Relaxed point defects in Na2CaCu2Ge2Se6 (C2)

Each is one defect in a periodic cell, named by the atoms that it adds and removes. Nearby atoms may have rearranged, and its site needn't be the most stable one. Unless it was free, the lattice is the bulk crystal's, which may come from another functional.

Se in place of one Cu atom (Ca4Cu7Ge8Na8Se25, charge +3), relaxed in r2SCAN+rVV10:
52
Lattice="-5.607 -5.8892 7.7955 -5.607 5.8892 7.7955 -7.9986 -5.8892 -7.831" pbc="T T T"
Ge -8.072 -5.9 -6.693
Na -9.032 -3.969 -3.918
Se -7.963 -6.01 -1.99
Se -7.931 -2.022 -2.014
Se -11.399 -7.923 -1.933
Se -11.283 -3.933 -1.879
Cu -6.82 -4.024 -1.411
Ge -10.222 -5.986 -1.272
Ca -10.062 -1.923 -0.075
Ca -13.609 -8.029 -0.017
Ca -3.496 -1.868 -0.028
Se -13.624 -3.974 0.822
Ge -10.131 -5.913 1.143
Ge -6.759 -0.105 1.204
Cu -6.796 -4.047 1.358
Se -12.363 -10 1.888
Se -9.098 -3.929 1.858
Se -5.636 -2.077 1.945
Se -12.452 -2.032 1.888
Se -9.12 -7.86 1.999
Se -12.443 -5.94 1.978
Se -9.012 -0.113 2.002
Se -2.245 -0.108 2.032
Na -7.91 -2.154 3.902
Na -7.914 1.902 3.884
Na -11.257 -8.126 3.973
Na -11.252 -3.929 3.956
Na -4.617 -3.916 3.997
Na -14.743 -2.102 3.965
Se -10.191 -5.981 5.736
Se -16.983 -6.015 5.754
Se -6.755 -0.18 5.842
Se -13.529 -3.967 5.929
Se -6.786 -4.021 5.925
Se -10.209 -2.005 5.872
Se -6.828 3.839 5.876
Se -10.103 1.931 5.963
Cu -5.615 1.845 6.307
Cu -15.842 -4.03 6.351
Cu -9.093 -4 6.417
Ge -9.031 -0.081 6.55
Ge -12.418 -5.97 6.565
Ca -12.437 -1.998 7.832
Ge -9.016 -0.203 8.964
Cu -15.66 -4.002 9.075
Cu -8.991 -4.016 9.195
Se -11.3 -3.987 9.689
Se -7.895 1.935 9.665
Se -7.81 -2.04 9.772
Se -11.205 -0.08 9.84
Na -10.096 -2.147 11.68
Ge -11.23 -0.103 14.312

Se in place of one Cu atom (Ca4Cu7Ge8Na8Se25, charge -1), relaxed in r2SCAN+rVV10:
52
Lattice="-5.607 -5.8892 7.7955 -5.607 5.8892 7.7955 -7.9986 -5.8892 -7.831" pbc="T T T"
Ge -7.852 -5.889 -6.535
Na -9.144 -3.931 -3.928
Se -7.975 -6.034 -2.155
Se -8.004 -2.059 -1.952
Se -11.397 -7.906 -1.909
Se -11.382 -4.035 -1.837
Cu -6.848 -4.062 -1.46
Ge -10.171 -5.993 -1.253
Ca -3.404 -1.846 -0.118
Ca -13.658 -7.502 0.048
Ca -10.282 -1.999 -0.006
Ge -6.788 -0.031 1.145
Ge -9.918 -6.037 1.163
Cu -6.708 -3.953 1.351
Se -14.031 -4.674 1.462
Se -12.552 -9.645 1.761
Se -9.013 -3.939 1.829
Se -5.589 -1.946 1.873
Se -9.03 -0.086 1.918
Se -2.153 -0.135 1.987
Se -12.021 -6.215 2.125
Se -12.106 -1.594 2.229
Na -14.61 -2.317 3.638
Na -11.368 -3.948 3.745
Na -11.199 -8.212 3.918
Na -7.871 -2.127 3.858
Na -7.837 1.988 3.881
Na -4.705 -3.964 4.007
Se -16.985 -6.001 5.745
Se -10.199 -5.983 5.692
Se -10.163 -2.029 5.736
Se -6.811 -0.039 5.653
Se -13.543 -4.014 5.791
Se -10.127 1.917 5.93
Se -6.655 3.794 5.973
Se -6.722 -3.922 6.071
Cu -15.847 -4.008 6.319
Cu -9.048 -4.026 6.365
Ge -12.442 -5.995 6.51
Ge -9.01 -0.102 6.517
Cu -5.642 1.781 7.009
Ca -12.387 -2.037 7.607
Ge -9.162 -0.129 8.957
Cu -8.92 -4.058 9.169
Cu -15.84 -3.99 9.166
Se -11.237 -3.932 9.549
Se -14.449 -2.134 9.637
Se -8.426 2.026 9.649
Se -11.406 -0.184 9.691
Se -7.913 -1.99 9.758
Na -10.138 -2.178 11.726
Ge -11.2 -0.076 14.465

Se in place of one Cu atom (Ca4Cu7Ge8Na8Se25, charge -3), loosely relaxed in r2SCAN+rVV10:
52
Lattice="-5.607 -5.8892 7.7955 -5.607 5.8892 7.7955 -7.9986 -5.8892 -7.831" pbc="T T T"
Ge -7.826 -5.893 -6.584
Na -8.756 -3.909 -4.049
Se -11.079 -4.062 -2.432
Se -11.404 -7.918 -1.995
Se -7.958 -6.07 -1.933
Se -8.082 -2.104 -1.809
Cu -6.852 -4.051 -1.363
Ge -10.248 -5.959 -1.248
Ca -10.671 -2.272 0.036
Ca -3.304 -2.003 0.047
Ca -13.483 -7.231 0.142
Se -12.756 -4.261 0.638
Ge -6.837 -0.111 1.138
Ge -10.646 -5.793 1.22
Cu -6.839 -4.06 1.402
Se -12.471 -9.64 1.58
Se -9.003 -7.798 1.769
Se -9.094 -0.132 1.85
Se -9.157 -3.974 1.871
Se -5.665 -2.051 1.868
Se -2.127 -0.089 1.955
Se -12.143 -1.364 2.561
Se -12.307 -6.533 2.778
Na -11.521 -3.958 3.721
Na -7.871 1.966 3.717
Na -14.679 -2.154 3.813
Na -7.981 -2.154 3.83
Na -10.824 -8.394 3.914
Na -4.615 -3.957 3.918
Se -6.811 -0.085 5.597
Se -16.975 -6.05 5.737
Se -6.76 3.88 5.757
Se -10.137 -6.062 5.852
Se -13.537 -4.029 5.868
Se -10.163 -2.062 5.856
Se -10.118 1.882 6.038
Se -6.671 -3.881 6.057
Cu -5.43 1.912 6.233
Cu -15.865 -4.026 6.321
Cu -8.993 -4.065 6.367
Ge -12.435 -6.056 6.52
Ge -8.971 -0.129 6.58
Ca -12.439 -2.076 7.759
Ge -8.999 -0.052 9.023
Cu -8.952 -4.043 9.137
Cu -15.707 -3.933 9.094
Se -11.264 -4.023 9.608
Se -7.844 -2.025 9.68
Se -11.285 -0.178 9.701
Se -8.056 1.926 9.803
Na -10.121 -2.111 11.616
Ge -11.216 -0.089 14.39

Se in place of one Cu atom (Ca4Cu7Ge8Na8Se25, charge -2, atomic moments summing to 0.7 μB), relaxed in r2SCAN+rVV10:
52
Lattice="-5.607 -5.8892 7.7955 -5.607 5.8892 7.7955 -7.9986 -5.8892 -7.831" pbc="T T T"
Ge -7.872 -5.902 -6.583
Na -8.839 -3.941 -4.015
Se -11.22 -4.021 -2.498
Se -11.402 -7.913 -1.913
Se -8.124 -5.997 -1.848
Se -8.031 -2.094 -1.847
Cu -6.849 -4.083 -1.353
Ge -10.49 -5.861 -1.067
Ca -10.596 -2.307 -0.027
Ca -3.314 -2.008 0.045
Ca -13.525 -7.422 0.052
Se -12.696 -4.532 0.217
Ge -6.822 -0.092 1.167
Ge -10.161 -6.105 1.385
Cu -6.77 -3.987 1.392
Se -12.471 -9.671 1.673
Se -9.082 -4.007 1.89
Se -5.611 -1.997 1.902
Se -9.093 -0.213 1.853
Se -2.158 -0.068 1.961
Se -12.251 -1.597 2.347
Se -12.217 -6.252 2.541
Na -7.944 -2.195 3.842
Na -7.96 1.826 3.823
Na -11.328 -3.912 3.872
Na -4.546 -3.914 3.909
Na -14.702 -2.063 3.899
Na -11.138 -8.308 3.998
Se -6.829 -0.131 5.542
Se -6.839 3.994 5.707
Se -16.971 -6.015 5.769
Se -10.161 -6.052 5.855
Se -13.527 -3.998 5.878
Se -10.157 -2.048 5.872
Se -6.681 -3.871 6.042
Se -10.121 1.886 6.003
Cu -5.564 2.008 5.977
Cu -9.006 -4.062 6.395
Cu -15.838 -4.016 6.38
Ge -12.446 -6.024 6.55
Ge -8.963 -0.113 6.568
Ca -12.412 -2.01 7.721
Ge -8.941 -0.007 9.009
Cu -15.741 -4.022 9.191
Cu -8.987 -4.014 9.175
Se -11.304 -3.976 9.624
Se -7.838 -2.005 9.694
Se -11.24 -0.112 9.664
Se -14.465 -2.11 9.76
Se -7.935 1.941 9.786
Na -10.16 -1.979 11.568
Ge -11.214 -0.046 14.398

Se in place of one Cu atom (Ca4Cu7Ge8Na8Se25, charge -4, atomic moments summing to 0.7 μB), loosely relaxed in r2SCAN+rVV10:
52
Lattice="-5.607 -5.8892 7.7955 -5.607 5.8892 7.7955 -7.9986 -5.8892 -7.831" pbc="T T T"
Ge -7.817 -5.876 -6.612
Na -8.734 -3.781 -4.046
Se -11.139 -4.045 -2.604
Se -7.873 -6.053 -2.071
Se -11.364 -7.86 -2.002
Se -8.08 -2.157 -1.695
Cu -6.785 -4.077 -1.378
Ge -10.179 -5.842 -1.236
Ca -10.693 -2.402 -0.016
Ca -3.297 -2 0.057
Ca -13.404 -7.205 0.181
Se -12.787 -4.342 0.593
Ge -6.835 -0.105 1.137
Ge -10.712 -5.952 1.315
Cu -6.885 -4.045 1.411
Se -12.444 -9.638 1.585
Se -8.929 -7.875 1.904
Se -9.202 -4.03 1.917
Se -5.662 -2.05 1.865
Se -9.087 -0.171 1.854
Se -2.109 -0.076 1.941
Se -12.139 -1.407 2.462
Se -12.499 -6.515 2.989
Na -11.565 -3.953 3.697
Na -7.838 1.914 3.744
Na -8.009 -2.19 3.811
Na -14.688 -2.11 3.83
Na -10.836 -8.346 3.917
Na -4.588 -3.89 3.953
Se -6.795 -0.131 5.598
Se -16.96 -6.038 5.746
Se -6.76 3.885 5.765
Se -10.145 -6.069 5.888
Se -13.553 -4.017 5.89
Se -10.168 -2.073 5.871
Se -6.67 -3.883 6.038
Se -10.059 1.895 6.008
Cu -5.411 1.904 6.182
Cu -15.884 -3.987 6.337
Cu -8.991 -4.075 6.378
Ge -12.457 -6.059 6.522
Ge -8.957 -0.139 6.566
Ca -12.495 -2.024 7.744
Ge -8.995 -0.035 9.003
Cu -8.963 -4.055 9.126
Cu -15.686 -3.957 9.137
Se -11.27 -3.996 9.572
Se -7.853 -2.024 9.625
Se -11.286 -0.151 9.674
Se -8.063 1.937 9.818
Na -10.139 -2.056 11.585
Ge -11.205 -0.08 14.371

Se in place of one Ge atom (Ca4Cu8Ge7Na8Se25, charge -2), relaxed in r2SCAN+rVV10:
52
Lattice="-5.607 -5.8892 7.7955 -5.607 5.8892 7.7955 -7.9986 -5.8892 -7.831" pbc="T T T"
Na -8.818 -4.174 -4.193
Se -11.352 -7.896 -2
Se -7.906 -6 -1.993
Se -7.979 -2.03 -2.031
Se -11.252 -3.941 -1.941
Cu -6.783 -3.98 -1.466
Ge -10.204 -5.955 -1.297
Ca -10.15 -2.039 -0.003
Ca -3.286 -1.819 0.049
Ge -10.23 -6.001 1.128
Cu -13.511 -3.992 1.236
Ge -6.789 -0.1 1.162
Cu -6.86 -4.065 1.343
Se -12.423 -10.043 1.444
Se -12.627 -1.844 1.488
Se -12.498 -6.057 1.828
Se -5.673 -2.1 1.803
Se -8.997 -7.891 1.87
Se -9.151 -4.009 1.885
Se -9.012 -0.142 1.972
Se -2.719 -0.149 2.605
Na -11.384 -8.148 3.671
Na -11.372 -3.899 3.735
Na -14.527 -2.045 3.732
Na -4.35 -4.01 3.901
Na -7.784 -2.152 3.923
Na -7.863 2.118 4.05
Se -10.207 -6.057 5.603
Se -6.533 -4.09 5.647
Se -13.467 -3.944 5.823
Se -6.732 -0.103 5.796
Se -10.088 -2.1 5.885
Se -10.065 1.961 5.949
Se -16.921 -5.975 6.039
Se -6.59 3.964 6.091
Cu -8.831 -4.138 6.223
Cu -15.773 -3.96 6.373
Cu -5.578 1.888 6.362
Ge -12.398 -5.984 6.494
Ge -8.979 -0.089 6.564
Ge -18.914 -6.048 7.484
Ca -5.764 -2.207 7.702
Ca -12.371 -1.998 7.744
Se -7.62 -5.103 8.218
Ge -8.96 -0.049 9.002
Cu -15.715 -4.009 9.134
Se -7.856 1.946 9.647
Se -11.49 -3.913 9.741
Cu -9.163 -3.821 9.716
Se -11.235 -0.108 9.725
Se -7.836 -1.881 9.987
Na -10.153 -1.866 11.892

Se in place of one Ge atom (Ca4Cu8Ge7Na8Se25, charge -4), loosely relaxed in r2SCAN+rVV10:
52
Lattice="-5.607 -5.8892 7.7955 -5.607 5.8892 7.7955 -7.9986 -5.8892 -7.831" pbc="T T T"
Na -8.869 -4.133 -4.126
Se -7.932 -6.027 -1.966
Se -11.362 -7.934 -1.945
Se -11.267 -3.949 -1.899
Se -7.965 -2.089 -1.949
Cu -6.754 -4.041 -1.434
Ge -10.227 -5.968 -1.252
Ca -10.299 -1.945 0.009
Ca -3.191 -1.785 0.012
Ge -6.781 -0.111 1.13
Ge -10.218 -5.99 1.172
Cu -6.833 -4.059 1.328
Cu -13.476 -4.022 1.298
Se -12.586 -1.907 1.679
Se -12.352 -10.026 1.766
Se -9.127 -3.955 1.824
Se -5.63 -2.097 1.772
Se -8.911 -7.828 1.907
Se -12.481 -6.1 1.853
Se -8.999 -0.131 1.96
Se -2.825 -0.049 2.71
Na -11.396 -3.746 3.635
Na -11.389 -8.14 3.718
Na -14.592 -1.97 3.698
Na -4.386 -4.058 3.932
Na -7.778 -2.161 3.912
Na -7.881 2.01 4.046
Se -10.195 -6.03 5.602
Se -6.636 -4.079 5.631
Se -16.724 -6.045 5.695
Se -13.411 -3.944 5.808
Se -10.107 -2.043 5.837
Se -6.693 -0.175 5.896
Se -6.667 3.892 5.854
Se -10.044 1.956 5.977
Cu -15.73 -3.996 6.26
Cu -5.605 1.88 6.411
Ge -12.384 -6.004 6.471
Cu -8.956 -4.058 6.506
Ge -8.954 -0.09 6.594
Ca -12.353 -2.011 7.732
Ca -5.711 -2.406 7.824
Se -7.679 -5.088 8.301
Ge -8.955 -0.016 9.02
Cu -15.676 -3.931 9.267
Cu -9.28 -3.669 9.268
Se -7.843 1.974 9.634
Se -11.531 -3.913 9.734
Se -11.239 -0.114 9.719
Se -7.847 -1.872 9.939
Na -10.123 -2.017 11.811
Ge -10.889 -0.147 14.991

Se in place of one Ge atom (Ca4Cu8Ge7Na8Se25, charge +1, atomic moments summing to 0.8 μB), relaxed in r2SCAN+rVV10:
52
Lattice="-5.607 -5.8892 7.7955 -5.607 5.8892 7.7955 -7.9986 -5.8892 -7.831" pbc="T T T"
Se -7.97 -6.002 -6.416
Na -9.089 -3.948 -3.987
Se -7.965 -6.016 -2.077
Se -11.383 -7.901 -1.999
Se -7.944 -2.009 -2.025
Se -11.279 -3.966 -1.937
Cu -6.848 -4.02 -1.46
Ge -10.206 -5.977 -1.284
Ca -10.076 -2.023 -0.068
Ca -3.5 -2.038 -0.024
Ge -10.174 -5.978 1.151
Ge -6.784 -0.081 1.199
Cu -13.635 -4.129 1.335
Cu -6.776 -4.009 1.373
Se -12.367 -9.708 1.726
Se -12.329 -2.264 1.761
Se -8.99 -7.886 1.922
Se -9.091 -3.985 1.867
Se -12.418 -6.048 1.971
Se -5.644 -2.02 1.959
Se -9.024 -0.124 1.982
Se -2.492 -0.105 1.958
Na -14.71 -2.154 3.826
Na -11.248 -8.023 3.887
Na -11.294 -3.986 3.907
Na -4.524 -3.97 3.927
Na -7.913 -2.153 3.894
Na -7.918 1.957 3.905
Se -10.173 -6.01 5.783
Se -10.171 -2.038 5.838
Se -6.791 -0.105 5.762
Se -16.992 -6 5.892
Se -13.531 -3.971 5.894
Se -10.138 1.893 5.868
Se -6.727 -4.002 6.041
Se -6.756 3.827 6.016
Cu -15.841 -3.991 6.375
Cu -9.049 -4.026 6.408
Cu -5.58 1.822 6.394
Ge -12.418 -5.967 6.56
Ge -9.035 -0.087 6.563
Ca -12.41 -1.974 7.744
Ca -5.625 -1.904 7.752
Ge -9.022 -0.085 8.99
Cu -15.7 -3.995 9.143
Cu -9.055 -3.973 9.177
Se -11.354 -3.934 9.678
Se -7.853 -2.014 9.714
Se -7.935 1.911 9.673
Se -11.259 -0.118 9.78
Na -10.105 -2.118 11.719
Ge -11.234 -0.103 14.44

Se in place of one Ge atom (Ca4Cu8Ge7Na8Se25, charge -1, atomic moments summing to 0.8 μB), relaxed in r2SCAN+rVV10:
52
Lattice="-5.607 -5.8892 7.7955 -5.607 5.8892 7.7955 -7.9986 -5.8892 -7.831" pbc="T T T"
Na -8.825 -4.173 -4.202
Se -11.35 -7.893 -2.007
Se -7.913 -6 -2.014
Se -11.25 -3.947 -1.95
Se -7.97 -2.025 -2.043
Cu -6.791 -3.984 -1.471
Ge -10.202 -5.955 -1.296
Ge -13.225 -0.203 -0.29
Ca -10.127 -2.054 -0.009
Ca -3.305 -1.829 0.044
Ge -10.228 -6.002 1.131
Ge -6.797 -0.105 1.171
Cu -6.863 -4.062 1.326
Cu -13.521 -3.98 1.254
Se -12.417 -10.046 1.368
Se -12.597 -1.847 1.513
Se -12.49 -6.036 1.85
Se -5.678 -2.101 1.8
Se -9.018 -7.907 1.879
Se -9.142 -4.024 1.892
Se -9.016 -0.157 1.984
Se -2.771 -0.164 2.595
Na -11.379 -8.133 3.684
Na -11.367 -3.887 3.74
Na -14.551 -2.064 3.744
Na -4.381 -3.986 3.887
Na -7.785 -2.171 3.91
Na -7.873 2.124 4.043
Se -10.209 -6.043 5.63
Se -6.532 -4.05 5.742
Se -13.473 -3.937 5.83
Se -6.732 -0.087 5.767
Se -10.069 -2.115 5.884
Se -10.073 1.952 5.937
Se -16.91 -5.972 6.001
Se -6.566 3.972 6.141
Cu -8.834 -4.157 6.27
Cu -15.776 -3.961 6.367
Cu -5.573 1.887 6.377
Ge -12.414 -5.975 6.504
Ge -8.977 -0.086 6.552
Ca -5.729 -2.107 7.716
Ca -12.387 -1.987 7.743
Se -7.586 -5.122 8.256
Ge -8.975 -0.039 8.992
Cu -15.709 -4.035 9.109
Se -7.861 1.946 9.643
Se -11.488 -3.911 9.736
Cu -9.157 -3.853 9.674
Se -11.243 -0.1 9.723
Se -7.856 -1.89 9.947
Na -10.166 -1.875 11.874

Se in place of one Ge atom (Ca4Cu8Ge7Na8Se25, charge -3, atomic moments summing to 0.7 μB), relaxed in r2SCAN+rVV10:
52
Lattice="-5.607 -5.8892 7.7955 -5.607 5.8892 7.7955 -7.9986 -5.8892 -7.831" pbc="T T T"
Na -8.834 -4.17 -4.169
Se -11.358 -7.919 -1.961
Se -7.923 -6.017 -1.987
Se -7.97 -2.058 -1.997
Se -11.261 -3.943 -1.929
Cu -6.77 -4.013 -1.462
Ge -10.221 -5.959 -1.284
Ca -10.199 -2.012 0.006
Ca -3.241 -1.781 0.031
Ge -10.229 -6.001 1.137
Ge -6.77 -0.092 1.142
Cu -6.844 -4.064 1.328
Cu -13.508 -4.004 1.26
Se -12.4 -10.032 1.596
Se -12.591 -1.884 1.585
Se -12.497 -6.077 1.82
Se -5.653 -2.097 1.779
Se -8.965 -7.87 1.875
Se -9.135 -3.999 1.859
Se -8.994 -0.132 1.954
Se -2.755 -0.112 2.633
Na -11.4 -8.156 3.664
Na -11.388 -3.835 3.666
Na -14.551 -2.027 3.717
Na -4.345 -4.021 3.921
Na -7.777 -2.143 3.905
Na -7.856 2.094 4.06
Se -10.212 -6.075 5.552
Se -6.584 -4.089 5.606
Se -13.429 -3.941 5.806
Se -10.116 -2.068 5.848
Se -6.717 -0.152 5.847
Se -16.831 -5.984 5.944
Se -10.053 1.957 5.965
Se -6.629 3.917 6.006
Cu -8.897 -4.126 6.192
Cu -15.729 -3.962 6.363
Cu -5.592 1.867 6.379
Ge -12.384 -5.994 6.473
Ge -8.971 -0.098 6.575
Ge -18.901 -6.051 7.434
Ca -12.366 -2.003 7.741
Ca -5.781 -2.322 7.76
Se -7.713 -5.03 8.195
Ge -8.953 -0.043 9.012
Cu -15.699 -3.984 9.167
Se -7.862 1.966 9.634
Se -11.496 -3.901 9.741
Cu -9.168 -3.779 9.692
Se -11.234 -0.111 9.724
Se -7.83 -1.849 10.035
Na -10.153 -1.867 11.904

One interstitial Na atom (Ca9Cu18Ge18Na19Se54, charge +1), relaxed in r2SCAN+rVV10:
118
Lattice="-2.2056 11.7783 7.8044 4.5972 -11.7783 7.8221 12.4098 5.8892 -7.7778" pbc="T T T"
Ge 12.415 5.801 -6.544
Se 10.173 5.77 -5.782
Na 11.301 3.728 -3.877
Na 11.313 7.834 -3.871
Se 9.038 -0.127 -1.994
Se 12.44 5.767 -1.968
Se 9.041 11.639 -1.976
Se 5.707 1.894 -1.86
Se 9.034 3.857 -1.895
Se 12.496 1.892 -1.832
Se 9.101 7.793 -1.83
Cu 3.392 1.874 -1.39
Cu 10.179 1.858 -1.367
Cu 6.778 7.76 -1.385
Cu 10.188 13.624 -1.392
Ge 6.802 -0.098 -1.199
Ge 13.605 -0.09 -1.171
Ge 10.198 5.796 -1.206
Ca 10.2 -1.986 0.022
Ca 6.775 3.895 0.014
Ca 13.611 3.875 0.019
Ca 10.209 9.788 0.046
Ge 6.807 -0.096 1.223
Ge 13.612 -0.098 1.248
Ge 3.397 5.795 1.218
Ge 10.158 5.793 1.215
Ge 6.798 11.682 1.23
Cu 6.825 -4.02 1.421
Cu 13.623 -4.02 1.448
Cu 10.22 1.844 1.446
Cu 3.427 1.868 1.41
Cu 6.807 7.76 1.415
Cu 10.224 13.651 1.419
Se 4.507 -3.991 1.881
Se 11.304 -3.987 1.887
Se 1.172 -2.026 1.928
Se 1.105 1.907 1.856
Se 7.902 1.902 1.875
Se 14.701 1.898 1.912
Se 4.493 7.786 1.88
Se 7.91 13.668 1.884
Se 7.973 -2.022 1.956
Se 14.783 -2.029 1.963
Se 4.573 -0.119 2.02
Se 11.376 -0.133 2.04
Se 4.563 3.868 1.955
Se 11.357 3.869 1.975
Se 1.156 5.766 2.002
Se 7.947 5.769 2.04
Se 11.308 7.752 1.958
Se 7.966 9.751 1.952
Se 4.566 11.656 2.024
Se 11.371 11.67 2.033
Na 9.111 -8.037 3.93
Na 2.302 -3.951 3.918
Na 9.101 -3.946 3.931
Na 12.503 -2.16 3.935
Na 5.705 -2.148 3.919
Na 12.502 1.848 3.943
Na 5.7 1.932 3.914
Na 2.295 3.747 3.914
Na 9.039 3.713 3.938
Na 12.498 5.808 3.937
Na 2.293 7.809 3.912
Na 9.031 7.861 3.949
Na 5.683 9.627 3.915
Na 12.506 9.727 3.938
Na 5.707 13.712 3.923
Se 3.432 -5.995 5.818
Se 10.229 -6.006 5.826
Se 6.84 -0.118 5.811
Se 3.42 5.769 5.809
Se 6.833 -7.913 5.893
Se 3.433 -2.015 5.881
Se 10.233 -2.021 5.891
Se 0.017 3.865 5.888
Se 6.815 3.855 5.896
Se 13.648 3.87 5.903
Se 10.214 5.779 5.88
Se 0.096 7.794 5.948
Se 13.698 7.755 5.917
Se 3.419 9.763 5.867
Se 10.238 9.759 5.895
Se 6.899 -3.987 5.956
Se 3.494 1.902 5.956
Se 10.306 1.897 5.967
Se 6.871 7.788 5.97
Cu 4.584 -4.009 6.421
Cu 1.176 1.872 6.399
Cu 7.985 1.867 6.433
Cu 4.55 7.764 6.423
Cu 11.383 7.778 6.462
Ge 7.994 -5.977 6.619
Ge 4.602 -0.087 6.598
Ge 11.398 -0.101 6.632
Ge 1.187 5.796 6.602
Ge 7.943 5.793 6.635
Ca 4.595 -7.875 7.806
Ca 8.01 -1.997 7.821
Ca 4.579 3.907 7.826
Ca 1.217 9.788 7.815
Ca 11.394 3.874 7.858
Ge 4.652 -0.095 9.02
Ge 1.198 5.806 9.021
Ge 7.995 5.798 9.057
Cu 4.613 -4.024 9.217
Cu 1.214 1.89 9.188
Cu 8.04 1.873 9.232
Se 5.72 1.904 9.679
Se 5.778 -2.035 9.758
Se 2.38 -0.109 9.775
Se 2.354 3.872 9.762
Se 9.173 3.875 9.778
Se 5.758 5.768 9.843
Na 3.547 -2.175 11.714
Na 3.564 1.975 11.703
Se 4.645 -0.119 13.61
Ge 2.435 -0.094 14.439

Na in place of one Ca atom (Ca8Cu18Ge18Na19Se54, charge -1), relaxed in r2SCAN+rVV10:
117
Lattice="-2.2056 11.7783 7.8044 4.5972 -11.7783 7.8221 12.4098 5.8892 -7.7778" pbc="T T T"
Ge 12.434 5.838 -6.565
Se 10.189 5.779 -5.773
Na 11.315 3.747 -3.875
Na 11.331 7.847 -3.894
Se 9.043 -0.121 -1.991
Se 12.443 5.775 -1.969
Se 9.033 3.869 -1.904
Se 5.706 1.89 -1.85
Se 12.504 1.894 -1.828
Se 9.11 7.791 -1.845
Cu 3.38 1.884 -1.403
Cu 10.188 1.87 -1.377
Cu 6.789 7.761 -1.383
Cu 10.186 13.656 -1.372
Ge 6.808 -0.097 -1.195
Ge 13.647 -0.093 -1.182
Ge 10.205 5.799 -1.187
Ca 10.231 -1.981 0.026
Ca 6.778 3.908 0.018
Ca 13.611 3.876 0.033
Ca 10.204 9.792 0.022
Ge 6.814 -0.098 1.227
Ge 13.638 -0.121 1.246
Ge 3.358 5.796 1.225
Ge 10.207 5.801 1.234
Ge 6.802 11.689 1.227
Cu 6.825 -4.018 1.416
Cu 13.63 -4.009 1.443
Cu 3.412 1.868 1.431
Cu 10.229 1.873 1.424
Cu 6.826 7.76 1.418
Cu 10.226 13.653 1.422
Se 11.304 -3.998 1.891
Se 1.163 -2.019 1.934
Se 1.105 1.923 1.869
Se 7.906 1.903 1.874
Se 14.711 1.896 1.904
Se 4.564 3.875 1.947
Se 4.508 7.782 1.863
Se 11.308 7.793 1.886
Se 7.905 13.679 1.882
Se 7.985 -2.028 1.953
Se 14.784 -2.03 1.988
Se 4.581 -0.117 2.02
Se 11.383 -0.106 2.024
Se 11.376 3.873 1.962
Se 7.974 5.775 2.034
Se 7.973 9.759 1.954
Se 4.565 11.662 2.017
Se 11.37 11.66 2.028
Se 1.157 5.777 2.05
Na 9.085 -8.036 3.943
Na 9.099 -3.964 3.939
Na 2.3 -3.941 3.906
Na 5.702 -2.153 3.922
Na 12.52 -2.145 3.923
Na 5.702 1.95 3.91
Na 12.522 1.946 3.936
Na 2.287 3.747 3.899
Na 9.105 3.735 3.924
Na 2.306 7.815 3.906
Na 9.118 7.844 3.934
Na 5.692 9.62 3.913
Na 12.508 9.632 3.946
Na 5.707 13.726 3.922
Se 3.437 -5.998 5.766
Se 10.226 -5.999 5.845
Se 6.834 -0.113 5.82
Se 13.636 -0.114 5.841
Se 3.433 5.77 5.816
Se 10.225 5.773 5.824
Se 6.819 -7.918 5.878
Se 3.431 -2.012 5.884
Se 10.238 -2.019 5.9
Se 0.026 3.875 5.88
Se 6.825 3.868 5.888
Se 13.638 3.873 5.915
Se 0.097 7.794 5.948
Se 3.424 9.754 5.885
Se 10.237 9.765 5.902
Se 6.898 -3.995 5.961
Se 3.497 1.906 5.951
Se 10.304 1.91 5.98
Se 6.9 7.794 5.964
Se 13.7 7.812 5.976
Cu 4.57 -4.024 6.398
Cu 1.177 1.878 6.411
Cu 7.981 1.875 6.428
Cu 4.58 7.761 6.42
Cu 11.392 7.759 6.421
Ge 7.968 -6.013 6.621
Ge 4.595 -0.086 6.611
Ge 11.399 -0.088 6.628
Ge 1.195 5.803 6.604
Ge 7.993 5.797 6.618
Na 4.591 -7.859 7.824
Ca 7.992 -2.012 7.828
Ca 4.593 3.901 7.821
Ca 11.421 3.926 7.842
Ca 1.172 9.815 7.81
Ge 4.597 -0.087 9.033
Ge 1.198 5.804 9.023
Ge 7.995 5.799 9.04
Cu 4.626 -4.023 9.244
Cu 1.219 1.874 9.211
Cu 8.015 1.873 9.234
Se 5.695 1.906 9.688
Se 2.364 3.873 9.746
Se 2.297 7.801 9.663
Se 5.764 -2.012 9.762
Se 2.358 -0.116 9.817
Se 9.167 3.869 9.765
Se 5.758 5.769 9.829
Na 3.491 -2.14 11.73
Na 3.476 1.946 11.745
Se 4.614 -0.11 13.624
Ge 2.369 -0.05 14.414
